Relaxed surfaces of AlSn2Ta3LiIr3 (Imm2)

Miller indices refer to the conventional cell with roughly a = 4.4 Å, b = 13.1 Å, c = 6.2 Å. A slab's termination, or an adsorbate's site, needn't be the most stable one. Unless it was free, the lattice is the bulk crystal's, which may come from another functional.

A (010) slab (2 Al, 6 Ir, 2 Li, 4 Sn and 6 Ta atoms), relaxed in r2SCAN:
20
Lattice="4.3368 0 0 0 6.1925 0 0 0 25.9436" pbc="T T F"
Sn 0 0.088 7.264
Ta 0 3.03 7.6
Ir 2.168 4.54 7.759
Ta 2.168 0.08 9.633
Ir 0 1.632 9.691
Al 2.168 3.043 9.738
Li 0 4.64 9.673
Ir 2.168 4.616 11.777
Sn 0 0.039 11.917
Ta 0 3.075 11.885
Sn 2.168 3.136 14.027
Ta 2.168 6.172 14.059
Ir 0 1.519 14.166
Al 0 6.139 16.206
Li 2.168 1.544 16.271
Ta 0 3.176 16.31
Ir 2.168 4.728 16.253
Ir 0 1.444 18.185
Ta 2.168 6.126 18.343
Sn 2.168 3.184 18.679

A (031) slab (3 Al, 9 Ir, 3 Li, 6 Sn and 9 Ta atoms), relaxed in r2SCAN with the first 10 atoms held:
30
Lattice="4.3368 0 0 2.1684 11.374 0 0 0 24.7234" pbc="T T F"
Ta 2.168 6.29 11.035
Ta 4.337 10.089 11.024
Ta 4.337 2.596 11.095
Ir 4.337 0.04 11.842
Ir 2.168 3.846 11.978
Ir 4.337 7.504 12.01
Al 4.337 5.02 12.808
Sn 2.168 8.908 12.813
Sn 2.168 1.266 12.898
Li 2.168 6.282 13.7
Ta 2.168 1.226 7.535
Ta 4.337 5.054 7.62
Ta 2.169 8.916 7.661
Ir 2.168 6.334 8.298
Ir 4.337 2.456 8.385
Ir 4.337 10.185 8.395
Sn 2.168 3.819 9.228
Al 2.168 11.361 9.207
Sn 4.337 7.6 9.273
Li 2.168 1.222 10.182
Ta 2.169 3.782 14.663
Ta 4.337 7.616 14.703
Ta 2.169 11.364 14.656
Ir 4.337 5.084 15.372
Ir 2.169 1.176 15.55
Ir 2.169 8.904 15.469
Al 4.337 10.076 16.014
Sn 4.337 2.573 16.278
Sn 2.169 6.362 16.396
Li 2.169 11.255 17.413

A (101) slab (3 Al, 9 Ir, 3 Li, 6 Sn and 9 Ta atoms), relaxed in r2SCAN with the first 10 atoms held:
30
Lattice="7.5601 0 0 -3.7801 6.5639 0 0 0 24.7439" pbc="T T F"
Li 5.057 0 11.002
Al 2.547 0 11.892
Sn -1.166 2.24 11.939
Sn 2.614 4.324 11.939
Ir 0.126 0 12.844
Ir 3.832 2.085 12.792
Ir 0.052 4.479 12.792
Ta 5.188 0 13.742
Ta 1.315 2.181 13.676
Ta -2.465 4.383 13.676
Li 7.538 0 7.303
Sn 1.34 2.241 8.483
Sn -2.441 4.323 8.483
Al 5.041 0 8.576
Ir 2.61 0 9.335
Ir 6.336 2.073 9.287
Ir 2.556 4.491 9.287
Ta 0.113 0 10.136
Ta 3.813 2.186 10.065
Ta 0.032 4.378 10.065
Li 2.582 0 14.487
Al 0.073 0 15.512
Sn 3.905 2.226 15.51
Sn 0.125 4.338 15.51
Ir 5.179 0 16.395
Ir 1.352 2.099 16.362
Ir -2.428 4.465 16.362
Ta -1.13 2.155 17.078
Ta 2.65 4.409 17.078
Ta 2.59 0 17.207

A (100) slab (5 Al, 15 Ir, 5 Li, 10 Sn and 15 Ta atoms), relaxed in r2SCAN:
50
Lattice="6.1925 0 0 0 13.1279 0 0 0 23.5736" pbc="T T F"
Li 4.799 6.564 6.293
Sn 6.081 4.294 7.226
Sn 6.081 8.834 7.226
Al 0.134 0 7.51
Ta 3.037 0 7.459
Ir 1.645 6.564 7.535
Ta 3.025 4.398 7.612
Ta 3.025 8.73 7.612
Ir 1.579 2.121 7.651
Ir 1.579 11.007 7.651
Ir 4.709 0 9.538
Ta 0.037 6.564 9.509
Ta 6.168 2.242 9.59
Ir 4.59 4.481 9.638
Al 3.062 6.564 9.606
Ir 4.59 8.647 9.638
Ta 6.168 10.886 9.59
Li 1.479 0 9.711
Sn 3.183 2.215 9.701
Sn 3.183 10.913 9.701
Ta 3.194 0 11.787
Al 6.123 0 11.787
Ir 1.514 2.069 11.787
Sn 0.048 4.338 11.787
Ta 3.047 4.408 11.787
Ir 1.61 6.564 11.787
Li 4.646 6.564 11.787
Ta 3.047 8.72 11.787
Sn 0.048 8.79 11.787
Ir 1.514 11.058 11.787
Li 1.479 0 13.862
Sn 3.183 2.215 13.873
Ir 4.59 4.481 13.936
Ir 4.59 8.647 13.936
Sn 3.183 10.913 13.873
Ir 4.709 0 14.036
Ta 6.168 2.242 13.984
Al 3.062 6.564 13.968
Ta 6.168 10.886 13.984
Ta 0.037 6.564 14.064
Ir 1.579 2.121 15.922
Ir 1.579 11.007 15.922
Ta 3.025 4.398 15.961
Ir 1.645 6.564 16.038
Ta 3.025 8.73 15.961
Al 0.134 0 16.063
Ta 3.037 0 16.114
Sn 6.081 4.294 16.348
Sn 6.081 8.834 16.348
Li 4.799 6.564 17.281

A (051) slab (5 Al, 15 Ir, 5 Li, 10 Sn and 15 Ta atoms), relaxed in r2SCAN with the first 19 atoms held:
50
Lattice="4.3368 0 0 2.1684 16.8154 0 0 0 27.4574" pbc="T T F"
Ta 4.337 4.532 11.467
Al 2.168 11.072 11.87
Ir 2.168 6.001 11.984
Ta 2.168 0.822 12.285
Li 4.337 12.495 12.473
Sn 4.337 7.423 12.756
Ir 4.337 2.216 12.98
Ta 2.168 14.041 13.129
Sn 2.168 3.759 13.466
Ir 4.337 15.45 13.726
Ta 4.337 10.234 13.884
Al 2.168 16.773 14.287
Ir 2.168 11.702 14.402
Ta 2.168 6.524 14.702
Li 2.168 1.381 14.891
Sn 4.337 13.124 15.173
Ir 4.337 7.917 15.397
Ta 4.337 2.927 15.546
Sn 2.168 9.46 15.883
Li 4.337 1.074 7.478
Ta 4.336 6.277 7.566
Ir 2.168 7.506 8.298
Sn 4.337 9.292 8.434
Ta 2.168 2.736 8.461
Ir 4.337 4.061 8.887
Ta 2.168 15.59 9.219
Ir 2.168 0.239 9.496
Al 2.168 5.377 9.507
Ta 4.337 11.878 9.877
Li 4.337 6.881 10.11
Sn 4.337 1.683 10.307
Ir 2.168 13.307 10.508
Ta 2.168 8.386 10.7
Sn 4.337 14.83 11.058
Ir 4.337 9.774 11.299
Ir 2.168 4.353 16.122
Ta 4.337 15.974 16.382
Al 4.337 5.653 16.636
Ir 4.337 0.604 16.753
Ta 2.168 12.235 17.221
Li 2.168 7.071 17.26
Sn 2.168 1.992 17.729
Ir 4.336 13.601 17.724
Ta 4.337 8.542 18.056
Sn 2.168 15.089 18.184
Ir 2.168 9.939 18.491
Ta 2.168 4.767 18.602
Al 4.337 11.3 18.807
Ir 4.337 6.17 19.058
Sn 2.169 7.602 19.945
